Relaxed crystal structures

KCaAsO4 (Cmcm), relaxed in r2SCAN:
{"group": "Cmcm", "cell": {"a": 5.773, "b": 9.569, "c": 7.594}, "sites": [["K", "4c", 0, 0.3158, 0.25], ["Ca", "4a", 0, 0, 0], ["As", "4c", 0, 0.6638, 0.25], ["O", "8f", 0, 0.2313, 0.5734], ["O", "8g", 0.24, 0.5583, 0.25]]}

CaAgPO4 (Cmcm), relaxed in r2SCAN:
{"group": "Cmcm", "cell": {"a": 5.625, "b": 9.147, "c": 6.992}, "sites": [["Ag", "4c", 0, 0.3144, 0.25], ["Ca", "4a", 0, 0, 0], ["P", "4c", 0, 0.6554, 0.25], ["O", "8f", 0, 0.2467, 0.5721], ["O", "8g", 0.2236, 0.5541, 0.25]]}

LiCaAsO4 (Cmcm), relaxed in r2SCAN:
{"group": "Cmcm", "cell": {"a": 5.973, "b": 9.014, "c": 6.552}, "sites": [["Li", "4c", 0, 0.3436, 0.25], ["Ca", "4a", 0, 0, 0], ["As", "4c", 0, 0.6413, 0.25], ["O", "8f", 0, 0.2564, 0.5363], ["O", "8g", 0.2225, 0.5215, 0.25]]}

NaCaAsO4 (Cmcm), relaxed in r2SCAN:
{"group": "Cmcm", "cell": {"a": 5.831, "b": 9.204, "c": 7.132}, "sites": [["Na", "4c", 0, 0.3199, 0.25], ["Ca", "4a", 0, 0, 0], ["As", "4c", 0, 0.6507, 0.25], ["O", "8f", 0, 0.2455, 0.5575], ["O", "8g", 0.2346, 0.5391, 0.25]]}

K3AsO4 (I-42m), relaxed in r2SCAN:
{"group": "I-42m", "cell": {"a": 6.51, "c": 7.023}, "sites": [["As", "2a", 0, 0, 0], ["K", "2b", 0, 0, 0.5], ["K", "4d", 0, 0.5, 0.25], ["O", "8i", 0.1514, 0.1514, 0.1388]]}
